Relaxed structures from a DFT study of these cases:
- a 2-atom Ta cluster on α-cristobalite SiO2(101) with 4.9 F per nm²
- a single Ta adatom on α-cristobalite SiO2(101) with 4.9 F per nm²
- a 3-atom Ta cluster on α-cristobalite SiO2(101) with 4.9 F per nm²
- a 4-atom Ta cluster on α-cristobalite SiO2(101) with 4.9 F per nm²
- a 5-atom Ta cluster on α-cristobalite SiO2(101) with 4.9 F per nm²
- a 6-atom Ta cluster on α-cristobalite SiO2(101) with 4.9 F per nm²

They can include metastable forms and reference structures, such as a clean host or a free molecule. Learned potentials proposed many of the starting structures, and made any amorphous part.

A slab (F8H8O56Si32Ta4), relaxed in r2SCAN+rVV10 with the first 40 atoms held:
108
Lattice="12.8567 0 0 -2.0524 12.6918 0 0 0 26.7" pbc="T T F"
H 7.08 2.814 2
H 3.353 5.987 2
H -0.375 9.16 2
H 8.755 12.333 2
H 1.73 0.184 2.474
H 10.859 3.357 2.474
H 7.132 6.53 2.474
H 3.405 9.703 2.474
O 5.86 1.102 3.332
O 2.133 4.275 3.332
O 11.262 7.448 3.332
O 7.535 10.621 3.332
Si 6.589 2.542 3.355
Si 2.862 5.715 3.355
Si -0.866 8.888 3.355
Si 8.264 12.061 3.355
Si 2.254 0.294 3.843
O 9.267 0.518 3.774
Si 11.383 3.467 3.843
O 5.539 3.691 3.774
Si 7.656 6.64 3.843
O 1.812 6.864 3.774
Si 3.929 9.813 3.843
O 10.941 10.037 3.774
O 0 2.816 3.898
O 9.129 5.989 3.898
O 5.402 9.162 3.898
O 1.675 12.335 3.898
Si 5.232 0.017 4.345
O 2.383 1.84 4.29
Si 1.505 3.19 4.345
O 11.512 5.013 4.29
Si 10.634 6.363 4.345
O 7.785 8.186 4.29
Si 6.907 9.536 4.345
O 4.058 11.359 4.29
O 7.806 2.578 4.414
O 4.078 5.75 4.414
O 0.351 8.923 4.414
O 9.48 12.096 4.414
Si 9.103 1.722 4.84
Si 5.373 4.891 4.842
Si 1.65 8.065 4.842
Si 10.777 11.238 4.845
O 10.407 2.673 4.867
O 6.679 5.844 4.863
O 2.952 9.023 4.864
O -0.773 12.188 4.865
O 1.533 3.818 5.827
O 10.666 6.98 5.84
O 6.957 10.184 5.825
O 5.295 0.603 5.856
O 8.879 1.138 6.327
O 5.152 4.298 6.321
O 1.464 7.471 6.329
O 10.564 10.637 6.326
O 9.378 5.272 7.343
Si 10.121 6.705 7.332
O 5.642 8.467 7.269
Si 6.402 9.884 7.303
Si 4.719 0.474 7.361
O 0.291 2.159 7.415
Si 1.059 3.584 7.354
O 1.859 11.766 7.454
O 3.854 1.755 7.717
O -0.001 4.757 7.726
O 9.066 7.858 7.738
O 5.343 11.032 7.727
O 11.026 0.656 7.777
Si 9.551 1.286 7.788
O 7.241 3.785 7.842
Si 5.776 4.476 7.792
Si 2.078 7.674 7.81
Si -1.68 10.796 7.812
O 3.542 7.004 7.91
O -0.201 10.149 7.86
O 5.985 6.042 8.163
O 2.229 9.246 8.159
O -1.554 12.339 8.244
Si 12.508 1.009 8.328
O 9.643 2.827 8.255
Si 8.737 4.153 8.304
Si 5.066 7.352 8.279
Si 1.289 10.544 8.324
O 2.291 3.69 8.364
O 11.33 6.755 8.401
O 7.6 9.916 8.382
O 5.957 0.409 8.458
O 8.611 0.459 8.811
Si -0.185 5.948 8.788
O 1.077 6.948 8.843
Si 8.908 9.066 8.794
O 10.21 10.004 8.83
Si 5.245 12.245 8.765
O 4.798 3.835 8.891
Si 3.418 2.679 9.048
F 2.142 1.411 9.487
F 5.16 7.923 9.743
F 12.344 1.481 9.821
F 8.716 4.713 9.777
F 1.277 10.948 9.847
F -0.348 5.361 10.239
F 8.693 8.489 10.235
F 5.021 11.699 10.241
Ta 5.35 1.073 10.939
Ta 5.013 3.476 11.048
Ta 3.041 1.624 11.441
Ta 2.754 4.004 11.769

A slab (F8H8O56Si32Ta4), relaxed in r2SCAN+rVV10 with the first 40 atoms held:
108
Lattice="12.8567 0 0 -2.0524 12.6918 0 0 0 26.7" pbc="T T F"
H 7.08 2.814 2
H 3.353 5.987 2
H -0.375 9.16 2
H 8.755 12.333 2
H 1.73 0.184 2.474
H 10.859 3.357 2.474
H 7.132 6.53 2.474
H 3.405 9.703 2.474
O 5.86 1.102 3.332
O 2.133 4.275 3.332
O 11.262 7.448 3.332
O 7.535 10.621 3.332
Si 6.589 2.542 3.355
Si 2.862 5.715 3.355
Si -0.866 8.888 3.355
Si 8.264 12.061 3.355
Si 2.254 0.294 3.843
O 9.267 0.518 3.774
Si 11.383 3.467 3.843
O 5.539 3.691 3.774
Si 7.656 6.64 3.843
O 1.812 6.864 3.774
Si 3.929 9.813 3.843
O 10.941 10.037 3.774
O 0 2.816 3.898
O 9.129 5.989 3.898
O 5.402 9.162 3.898
O 1.675 12.335 3.898
Si 5.232 0.017 4.345
O 2.383 1.84 4.29
Si 1.505 3.19 4.345
O 11.512 5.013 4.29
Si 10.634 6.363 4.345
O 7.785 8.186 4.29
Si 6.907 9.536 4.345
O 4.058 11.359 4.29
O 7.806 2.578 4.414
O 4.078 5.75 4.414
O 0.351 8.923 4.414
O 9.48 12.096 4.414
Si 9.104 1.723 4.835
Si 5.376 4.894 4.845
Si 1.642 8.067 4.828
O 10.407 2.675 4.864
O 6.677 5.853 4.865
O 2.959 9.003 4.864
Si 10.786 11.23 4.855
O -0.782 12.203 4.859
O 5.27 0.605 5.85
O 1.557 3.849 5.82
O 10.684 7.009 5.823
O 6.888 10.154 5.85
O 8.892 1.141 6.321
O 5.198 4.324 6.344
O 1.362 7.424 6.275
O 10.677 10.579 6.329
O 0.285 2.115 7.257
Si 1.015 3.548 7.307
O 9.357 5.349 7.311
Si 10.15 6.754 7.318
Si 4.768 0.344 7.369
Si 6.429 9.938 7.381
O 5.665 8.512 7.472
O 2.102 11.568 7.493
O 3.723 1.527 7.731
O -0.054 4.671 7.748
O 3.526 6.896 7.663
Si 2.042 7.58 7.717
O 9.125 7.921 7.739
O 11.021 0.663 7.798
Si 9.573 1.349 7.769
Si 5.797 4.458 7.838
Si -1.535 10.777 7.815
O 7.28 3.833 7.912
O 5.422 11.096 7.888
O -0.062 10.173 7.977
O -1.52 12.354 8.126
Si 12.533 0.992 8.231
O 9.723 2.907 8.153
Si 4.96 7.305 8.24
O 2.27 9.105 8.156
Si 8.797 4.211 8.293
O 5.908 6.02 8.29
O 6.025 0.527 8.392
O 2.227 3.57 8.37
O 11.37 6.755 8.372
O 7.7 9.993 8.366
Si 1.405 10.594 8.647
O 8.628 0.62 8.841
Si 3.528 2.718 8.792
O 4.821 3.681 8.845
Si -0.194 5.893 8.792
O 1.141 6.79 8.796
Si 8.994 9.133 8.794
O 10.312 10.036 8.844
Si 5.268 12.393 8.833
F 0.684 12.18 9.487
F 12.562 1.543 9.706
F 8.862 4.735 9.773
F 4.679 7.822 9.755
F 3.32 2.172 10.248
F -0.404 5.339 10.242
F 8.738 8.554 10.23
Ta 2.924 9.314 10.391
F 5.175 12.006 10.379
Ta 1.292 11.206 11.268
Ta 3.654 11.016 12.107
Ta 1.986 9.203 12.743

A slab (F8H8O56Si32Ta4), relaxed in r2SCAN+rVV10 with the first 40 atoms held:
108
Lattice="12.8567 0 0 -2.0524 12.6918 0 0 0 26.7" pbc="T T F"
H 7.08 2.814 2
H 3.353 5.987 2
H -0.375 9.16 2
H 8.755 12.333 2
H 1.73 0.184 2.474
H 10.859 3.357 2.474
H 7.132 6.53 2.474
H 3.405 9.703 2.474
O 5.86 1.102 3.332
O 2.133 4.275 3.332
O 11.262 7.448 3.332
O 7.535 10.621 3.332
Si 6.589 2.542 3.355
Si 2.862 5.715 3.355
Si -0.866 8.888 3.355
Si 8.264 12.061 3.355
Si 2.254 0.294 3.843
O 9.267 0.518 3.774
Si 11.383 3.467 3.843
O 5.539 3.691 3.774
Si 7.656 6.64 3.843
O 1.812 6.864 3.774
Si 3.929 9.813 3.843
O 10.941 10.037 3.774
O 0 2.816 3.898
O 9.129 5.989 3.898
O 5.402 9.162 3.898
O 1.675 12.335 3.898
Si 5.232 0.017 4.345
O 2.383 1.84 4.29
Si 1.505 3.19 4.345
O 11.512 5.013 4.29
Si 10.634 6.363 4.345
O 7.785 8.186 4.29
Si 6.907 9.536 4.345
O 4.058 11.359 4.29
O 7.806 2.578 4.414
O 4.078 5.75 4.414
O 0.351 8.923 4.414
O 9.48 12.096 4.414
Si 9.104 1.723 4.834
Si 5.376 4.894 4.847
Si 1.642 8.066 4.829
O 10.408 2.674 4.866
O 6.678 5.853 4.867
O 2.959 9.004 4.866
Si 10.786 11.229 4.856
O -0.782 12.203 4.861
O 1.56 3.858 5.817
O 10.689 7.012 5.822
O 6.895 10.159 5.849
O 5.258 0.598 5.855
O 8.889 1.14 6.321
O 5.2 4.325 6.349
O 1.367 7.411 6.273
O 10.672 10.576 6.328
O 0.31 2.115 7.258
Si 1.024 3.557 7.306
O 9.358 5.349 7.3
Si 10.15 6.756 7.316
Si 4.765 0.35 7.381
Si 6.427 9.937 7.377
O 5.655 8.514 7.451
O 2.09 11.58 7.525
O -0.055 4.672 7.747
O 3.529 6.882 7.679
Si 2.046 7.569 7.716
O 9.125 7.922 7.737
O 11.035 0.671 7.779
Si 9.584 1.35 7.763
O 3.728 1.538 7.751
Si 5.804 4.465 7.841
Si -1.538 10.777 7.812
O 7.285 3.833 7.916
O 5.42 11.096 7.885
O -0.066 10.168 7.973
O 2.283 9.099 8.133
O -1.512 12.354 8.12
Si 12.545 0.995 8.226
O 9.728 2.908 8.151
Si 4.966 7.309 8.238
Si 8.804 4.213 8.288
O 5.922 6.029 8.289
O 6.038 0.537 8.387
O 2.238 3.595 8.367
O 11.366 6.755 8.375
O 7.69 9.984 8.373
Si 1.41 10.557 8.644
O 8.648 0.612 8.838
Si 3.532 2.737 8.803
Si -0.197 5.892 8.793
O 1.137 6.793 8.8
Si 8.992 9.131 8.796
O 10.306 10.043 8.845
Si 5.278 12.397 8.824
O 4.829 3.695 8.857
F 0.647 12.195 9.561
F 12.563 1.541 9.704
F 4.701 7.847 9.75
F 8.878 4.744 9.767
F -0.406 5.335 10.243
F 8.744 8.549 10.232
F 3.311 2.206 10.263
Ta 2.924 9.319 10.403
F 5.185 12.019 10.379
Ta 1.188 11.125 11.26
Ta 3.584 11.133 12.026
Ta 2.088 9.231 12.803

A slab (F8H8O56Si32Ta4), relaxed in r2SCAN+rVV10 with the first 40 atoms held:
108
Lattice="12.8567 0 0 -2.0524 12.6918 0 0 0 26.7" pbc="T T F"
H 7.08 2.814 2
H 3.353 5.987 2
H -0.375 9.16 2
H 8.755 12.333 2
H 1.73 0.184 2.474
H 10.859 3.357 2.474
H 7.132 6.53 2.474
H 3.405 9.703 2.474
O 5.86 1.102 3.332
O 2.133 4.275 3.332
O 11.262 7.448 3.332
O 7.535 10.621 3.332
Si 6.589 2.542 3.355
Si 2.862 5.715 3.355
Si -0.866 8.888 3.355
Si 8.264 12.061 3.355
Si 2.254 0.294 3.843
O 9.267 0.518 3.774
Si 11.383 3.467 3.843
O 5.539 3.691 3.774
Si 7.656 6.64 3.843
O 1.812 6.864 3.774
Si 3.929 9.813 3.843
O 10.941 10.037 3.774
O 0 2.816 3.898
O 9.129 5.989 3.898
O 5.402 9.162 3.898
O 1.675 12.335 3.898
Si 5.232 0.017 4.345
O 2.383 1.84 4.29
Si 1.505 3.19 4.345
O 11.512 5.013 4.29
Si 10.634 6.363 4.345
O 7.785 8.186 4.29
Si 6.907 9.536 4.345
O 4.058 11.359 4.29
O 7.806 2.578 4.414
O 4.078 5.75 4.414
O 0.351 8.923 4.414
O 9.48 12.096 4.414
Si 9.104 1.724 4.832
Si 1.65 8.064 4.845
Si 10.776 11.239 4.842
O 10.407 2.675 4.867
Si 5.373 4.888 4.855
O 6.678 5.846 4.864
O 2.952 9.024 4.867
O -0.772 12.187 4.868
O 1.539 3.854 5.808
O 10.68 7.004 5.829
O 6.955 10.178 5.83
O 5.271 0.565 5.87
O 8.885 1.134 6.314
O 5.179 4.297 6.344
O 1.467 7.476 6.338
O 10.551 10.646 6.325
Si 1.103 3.613 7.343
O 9.421 5.286 7.321
Si 10.154 6.722 7.326
O 5.693 8.456 7.32
Si 6.441 9.879 7.324
Si 4.765 0.459 7.402
O 0.376 2.168 7.402
O 1.951 11.736 7.619
O 11.108 0.671 7.657
Si 9.635 1.299 7.734
O 3.823 1.693 7.724
O 0.009 4.742 7.745
O 9.096 7.865 7.748
O 7.304 3.787 7.831
Si 5.824 4.446 7.819
Si 2.097 7.637 7.818
O -0.172 10.15 7.774
Si -1.654 10.803 7.794
O 5.388 11.026 7.772
O 3.571 6.989 7.882
O 9.724 2.839 8.199
O 5.992 6.012 8.208
O 2.239 9.204 8.216
O -1.501 12.34 8.24
Si 12.562 1.018 8.291
O 2.376 3.769 8.301
Si 8.803 4.154 8.283
Si 5.085 7.331 8.3
Si 1.288 10.486 8.346
O 6.07 0.478 8.405
O 11.372 6.779 8.382
O 7.659 9.939 8.379
Si 5.338 12.303 8.732
O 8.734 0.466 8.784
Si -0.175 5.937 8.803
Si 8.956 9.077 8.802
O 10.27 10.001 8.835
O 4.893 3.723 8.92
O 1.112 6.905 8.858
Si 3.426 2.693 8.994
F 1.988 1.602 9.476
F 12.286 1.479 9.772
F 8.811 4.695 9.761
F 5.128 7.89 9.772
F 1.075 10.751 9.922
F -0.393 5.36 10.245
F 8.732 8.51 10.246
F 5.143 11.851 10.256
Ta 5.507 0.738 11.117
Ta 4.887 3.144 11.066
Ta 2.934 1.699 11.378
Ta 1.661 12.094 11.812

A slab (F8H8O56Si32Ta4), relaxed in r2SCAN+rVV10 with the first 40 atoms held:
108
Lattice="12.8567 0 0 -2.0524 12.6918 0 0 0 26.7" pbc="T T F"
H 7.08 2.814 2
H 3.353 5.987 2
H -0.375 9.16 2
H 8.755 12.333 2
H 1.73 0.184 2.474
H 10.859 3.357 2.474
H 7.132 6.53 2.474
H 3.405 9.703 2.474
O 5.86 1.102 3.332
O 2.133 4.275 3.332
O 11.262 7.448 3.332
O 7.535 10.621 3.332
Si 6.589 2.542 3.355
Si 2.862 5.715 3.355
Si -0.866 8.888 3.355
Si 8.264 12.061 3.355
Si 2.254 0.294 3.843
O 9.267 0.518 3.774
Si 11.383 3.467 3.843
O 5.539 3.691 3.774
Si 7.656 6.64 3.843
O 1.812 6.864 3.774
Si 3.929 9.813 3.843
O 10.941 10.037 3.774
O 0 2.816 3.898
O 9.129 5.989 3.898
O 5.402 9.162 3.898
O 1.675 12.335 3.898
Si 5.232 0.017 4.345
O 2.383 1.84 4.29
Si 1.505 3.19 4.345
O 11.512 5.013 4.29
Si 10.634 6.363 4.345
O 7.785 8.186 4.29
Si 6.907 9.536 4.345
O 4.058 11.359 4.29
O 7.806 2.578 4.414
O 4.078 5.75 4.414
O 0.351 8.923 4.414
O 9.48 12.096 4.414
Si 9.102 1.719 4.843
Si 5.373 4.887 4.843
Si 1.65 8.068 4.837
Si 10.78 11.238 4.849
O 10.405 2.675 4.866
O 6.676 5.848 4.867
O 2.956 9.019 4.866
O -0.775 12.194 4.865
O 5.259 0.666 5.827
O 1.52 3.841 5.814
O 10.703 6.99 5.841
O 6.931 10.13 5.848
O 8.893 1.122 6.327
O 5.173 4.266 6.316
O 1.449 7.483 6.324
O 10.602 10.644 6.34
Si 1.104 3.561 7.344
O 9.46 5.26 7.319
Si 10.183 6.699 7.34
Si 4.798 0.452 7.365
O 0.378 2.122 7.423
Si 6.471 9.9 7.374
O 2.047 11.682 7.418
O 5.749 8.465 7.515
O 11.084 0.625 7.706
Si 9.606 1.258 7.772
O 3.791 1.589 7.841
O 7.342 3.761 7.762
Si 5.856 4.396 7.768
O 0.022 4.693 7.781
O 3.589 6.975 7.779
Si 2.124 7.654 7.779
O 9.129 7.838 7.777
O -0.098 10.174 7.815
Si -1.591 10.79 7.81
O 5.425 11.044 7.795
O 9.743 2.809 8.211
O 6.001 5.96 8.173
O 2.294 9.199 8.206
O 6.098 0.499 8.33
Si 12.541 0.983 8.315
O 2.39 3.709 8.279
Si 8.826 4.124 8.26
Si 5.075 7.255 8.31
Si 1.393 10.532 8.316
O -1.496 12.326 8.277
O 11.388 6.72 8.427
O 7.749 9.982 8.355
O 8.694 0.472 8.844
Si -0.118 5.927 8.79
O 1.151 6.905 8.819
Si 9.004 9.078 8.803
O 10.35 9.951 8.84
Si 5.286 12.296 8.804
O 4.971 3.611 8.857
Si 3.459 2.693 9.033
F 2.1 1.531 9.682
F 8.779 4.659 9.742
F 12.304 1.478 9.79
F 1.357 10.993 9.82
F 4.984 7.628 9.869
F 8.741 8.53 10.249
F -0.176 5.372 10.285
F 5.027 11.759 10.256
Ta 4.822 3.691 11.063
Ta 2.865 2.263 11.501
Ta 2.265 4.65 11.492
Ta 4.223 5.983 11.683

A slab (F8H8O56Si32Ta4), relaxed in r2SCAN+rVV10 with the first 40 atoms held:
108
Lattice="12.8567 0 0 -2.0524 12.6918 0 0 0 26.7" pbc="T T F"
H 7.08 2.814 2
H 3.353 5.987 2
H -0.375 9.16 2
H 8.755 12.333 2
H 1.73 0.184 2.474
H 10.859 3.357 2.474
H 7.132 6.53 2.474
H 3.405 9.703 2.474
O 5.86 1.102 3.332
O 2.133 4.275 3.332
O 11.262 7.448 3.332
O 7.535 10.621 3.332
Si 6.589 2.542 3.355
Si 2.862 5.715 3.355
Si -0.866 8.888 3.355
Si 8.264 12.061 3.355
Si 2.254 0.294 3.843
O 9.267 0.518 3.774
Si 11.383 3.467 3.843
O 5.539 3.691 3.774
Si 7.656 6.64 3.843
O 1.812 6.864 3.774
Si 3.929 9.813 3.843
O 10.941 10.037 3.774
O 0 2.816 3.898
O 9.129 5.989 3.898
O 5.402 9.162 3.898
O 1.675 12.335 3.898
Si 5.232 0.017 4.345
O 2.383 1.84 4.29
Si 1.505 3.19 4.345
O 11.512 5.013 4.29
Si 10.634 6.363 4.345
O 7.785 8.186 4.29
Si 6.907 9.536 4.345
O 4.058 11.359 4.29
O 7.806 2.578 4.414
O 4.078 5.75 4.414
O 0.351 8.923 4.414
O 9.48 12.096 4.414
Si 9.101 1.721 4.841
Si 5.372 4.888 4.85
Si 1.651 8.066 4.847
Si 10.777 11.238 4.843
O 10.407 2.672 4.867
O 6.679 5.844 4.865
O 2.954 9.022 4.866
O -0.773 12.189 4.868
O 5.291 0.64 5.822
O 1.558 3.813 5.835
O 10.671 6.988 5.836
O 6.942 10.182 5.831
O 8.877 1.134 6.327
O 5.153 4.299 6.336
O 1.465 7.505 6.349
O 10.562 10.633 6.324
Si 4.79 0.462 7.341
O 9.427 5.237 7.322
Si 10.147 6.681 7.329
O 5.714 8.428 7.303
Si 6.442 9.864 7.327
O 0.352 2.132 7.41
Si 1.099 3.567 7.367
O 1.984 11.723 7.459
O 11.069 0.658 7.705
O 3.839 1.681 7.701
Si 9.588 1.269 7.772
O 7.27 3.78 7.822
Si 5.79 4.438 7.81
O 0.027 4.722 7.751
Si 2.084 7.67 7.835
O 9.075 7.807 7.765
O -0.156 10.173 7.803
Si -1.654 10.778 7.799
O 5.375 10.972 7.822
O 3.557 7.015 7.896
O 5.963 5.997 8.224
O 6.097 0.475 8.302
Si 12.532 0.996 8.314
O 9.664 2.804 8.261
Si 8.766 4.135 8.29
Si 5.08 7.333 8.297
O 2.225 9.228 8.264
Si 1.316 10.554 8.323
O -1.552 12.309 8.27
O 2.325 3.672 8.398
O 11.367 6.745 8.381
O 7.675 9.916 8.366
O 8.7 0.412 8.82
Si -0.168 5.921 8.803
Si 8.955 9.037 8.798
O 10.285 9.937 8.824
Si 5.283 12.272 8.756
O 4.852 3.731 8.918
O 1.105 6.907 8.858
Si 3.425 2.602 9.015
F 2.08 1.388 9.48
F 12.303 1.478 9.795
F 8.742 4.707 9.759
F 5.141 7.902 9.766
F 1.209 11.049 9.831
F -0.38 5.35 10.249
F 8.721 8.495 10.251
F 5.016 11.822 10.272
Ta 4.964 3.239 11.077
Ta 3.481 1.092 11.155
Ta 5.97 1.004 11.672
Ta 4.392 2.086 13.331

A slab (F8H8O56Si32Ta4), relaxed in r2SCAN+rVV10 with the first 40 atoms held:
108
Lattice="12.8567 0 0 -2.0524 12.6918 0 0 0 26.7" pbc="T T F"
H 7.08 2.814 2
H 3.353 5.987 2
H -0.375 9.16 2
H 8.755 12.333 2
H 1.73 0.184 2.474
H 10.859 3.357 2.474
H 7.132 6.53 2.474
H 3.405 9.703 2.474
O 5.86 1.102 3.332
O 2.133 4.275 3.332
O 11.262 7.448 3.332
O 7.535 10.621 3.332
Si 6.589 2.542 3.355
Si 2.862 5.715 3.355
Si -0.866 8.888 3.355
Si 8.264 12.061 3.355
Si 2.254 0.294 3.843
O 9.267 0.518 3.774
Si 11.383 3.467 3.843
O 5.539 3.691 3.774
Si 7.656 6.64 3.843
O 1.812 6.864 3.774
Si 3.929 9.813 3.843
O 10.941 10.037 3.774
O 0 2.816 3.898
O 9.129 5.989 3.898
O 5.402 9.162 3.898
O 1.675 12.335 3.898
Si 5.232 0.017 4.345
O 2.383 1.84 4.29
Si 1.505 3.19 4.345
O 11.512 5.013 4.29
Si 10.634 6.363 4.345
O 7.785 8.186 4.29
Si 6.907 9.536 4.345
O 4.058 11.359 4.29
O 7.806 2.578 4.414
O 4.078 5.75 4.414
O 0.351 8.923 4.414
O 9.48 12.096 4.414
Si 9.104 1.718 4.843
Si 5.379 4.892 4.849
Si 1.646 8.066 4.841
Si 10.775 11.234 4.848
O 10.407 2.675 4.866
O 6.681 5.848 4.867
O 2.952 9.018 4.868
O -0.776 12.191 4.864
O 5.272 0.645 5.834
O 1.543 3.837 5.83
O 10.656 7.017 5.817
O 6.941 10.158 5.832
O 8.914 1.12 6.329
O 5.212 4.288 6.338
O 1.42 7.476 6.328
O 10.563 10.637 6.329
Si 4.76 0.357 7.335
O 0.292 2.088 7.291
Si 1.026 3.52 7.322
Si 10.133 6.807 7.327
O 9.409 5.356 7.382
O 5.715 8.504 7.441
Si 6.486 9.927 7.367
O 2.002 11.599 7.351
O 3.592 6.98 7.731
O 5.423 11.094 7.745
Si 9.558 1.294 7.801
O 3.686 1.486 7.758
Si 5.817 4.451 7.831
O -0.04 4.638 7.799
Si 2.116 7.608 7.78
O 9.16 7.978 7.775
O -0.156 10.129 7.792
Si -1.641 10.78 7.797
O 11.024 0.623 7.863
O 7.307 3.83 7.926
O 9.726 2.861 8.166
O -1.462 12.345 8.197
Si 12.538 0.971 8.275
Si 8.827 4.186 8.307
O 5.914 5.993 8.271
O 11.436 6.806 8.3
Si 5.053 7.348 8.33
O 2.221 9.145 8.258
Si 1.329 10.481 8.289
O 5.982 0.438 8.383
O 2.248 3.567 8.373
O 7.731 10.04 8.368
Si -0.16 5.93 8.739
Si 3.544 2.709 8.799
O 4.855 3.634 8.834
O 1.194 6.776 8.822
Si 5.244 12.292 8.801
O 8.58 0.572 8.855
O 10.3 10.053 8.9
Si 8.809 8.984 9.053
F 7.402 7.821 9.589
F 12.579 1.537 9.746
F 8.938 4.653 9.82
F 4.809 7.814 9.817
F 1.279 11.024 9.769
F 3.317 2.15 10.248
F -0.505 5.461 10.237
F 5.032 11.716 10.246
Ta 10.311 9.371 11.051
Ta 10.467 6.845 11.323
Ta 8.24 8.031 11.544
Ta 10.055 8.108 13.433

A slab (F8H8O56Si32Ta4, net moment 2 μB), relaxed in r2SCAN+rVV10 with the first 40 atoms held:
108
Lattice="12.8567 0 0 -2.0524 12.6918 0 0 0 26.7" pbc="T T F"
H 7.08 2.814 2
H 3.353 5.987 2
H -0.375 9.16 2
H 8.755 12.333 2
H 1.73 0.184 2.474
H 10.859 3.357 2.474
H 7.132 6.53 2.474
H 3.405 9.703 2.474
O 5.86 1.102 3.332
O 2.133 4.275 3.332
O 11.262 7.448 3.332
O 7.535 10.621 3.332
Si 6.589 2.542 3.355
Si 2.862 5.715 3.355
Si -0.866 8.888 3.355
Si 8.264 12.061 3.355
Si 2.254 0.294 3.843
O 9.267 0.518 3.774
Si 11.383 3.467 3.843
O 5.539 3.691 3.774
Si 7.656 6.64 3.843
O 1.812 6.864 3.774
Si 3.929 9.813 3.843
O 10.941 10.037 3.774
O 0 2.816 3.898
O 9.129 5.989 3.898
O 5.402 9.162 3.898
O 1.675 12.335 3.898
Si 5.232 0.017 4.345
O 2.383 1.84 4.29
Si 1.505 3.19 4.345
O 11.512 5.013 4.29
Si 10.634 6.363 4.345
O 7.785 8.186 4.29
Si 6.907 9.536 4.345
O 4.058 11.359 4.29
O 7.806 2.578 4.414
O 4.078 5.75 4.414
O 0.351 8.923 4.414
O 9.48 12.096 4.414
Si 5.376 4.889 4.846
Si 1.648 8.073 4.836
Si 9.101 1.713 4.855
O 10.405 2.674 4.866
O 6.679 5.847 4.87
O 2.963 9.008 4.867
Si 10.785 11.237 4.853
O -0.78 12.206 4.862
O 5.228 0.687 5.807
O 1.516 3.838 5.822
O 10.662 6.962 5.847
O 6.943 10.198 5.821
O 8.898 1.105 6.333
O 5.175 4.312 6.346
O 1.417 7.509 6.332
O 10.667 10.62 6.341
O 5.819 8.341 7.22
Si 4.835 0.318 7.331
Si 1.045 3.513 7.327
Si 6.452 9.847 7.316
O 2.068 11.561 7.332
O 0.354 2.058 7.352
O 9.55 5.153 7.389
Si 10.193 6.637 7.356
O 3.581 6.95 7.72
O 11.05 0.581 7.779
Si 9.526 1.132 7.827
O 7.323 3.792 7.81
Si 5.835 4.391 7.819
O 0 4.636 7.823
Si 2.103 7.627 7.78
O 9.104 7.731 7.824
Si -1.539 10.738 7.827
O 3.746 1.408 7.866
O -0.048 10.132 7.925
O 5.315 10.835 7.864
Si 5.086 7.275 8.149
O 6.16 0.426 8.224
Si 12.531 0.932 8.288
O 9.622 2.675 8.338
O 2.335 3.598 8.288
Si 8.825 4.061 8.328
O 5.934 5.939 8.313
O 2.334 9.152 8.296
O 7.708 9.87 8.328
O -1.478 12.295 8.273
O 11.447 6.753 8.368
Si 1.436 10.598 8.518
O 8.666 0.216 8.818
Si 3.563 2.697 8.8
Si -0.13 5.895 8.821
O 1.198 6.809 8.831
Si 8.992 9.02 8.793
O 10.327 9.908 8.8
O 4.907 3.582 8.858
Si 5.17 12.091 8.992
F 4.976 7.984 9.609
F 12.489 1.498 9.759
F 8.778 4.637 9.795
Ta 3.682 9.871 10.167
F 3.18 2.253 10.263
F -0.341 5.386 10.291
F 8.741 8.528 10.264
Ta 1.584 11.682 10.873
F 4.9 0.575 11.085
F -0.228 11.556 11.398
Ta 4.369 11.872 11.432
Ta 2.8 10.08 12.47
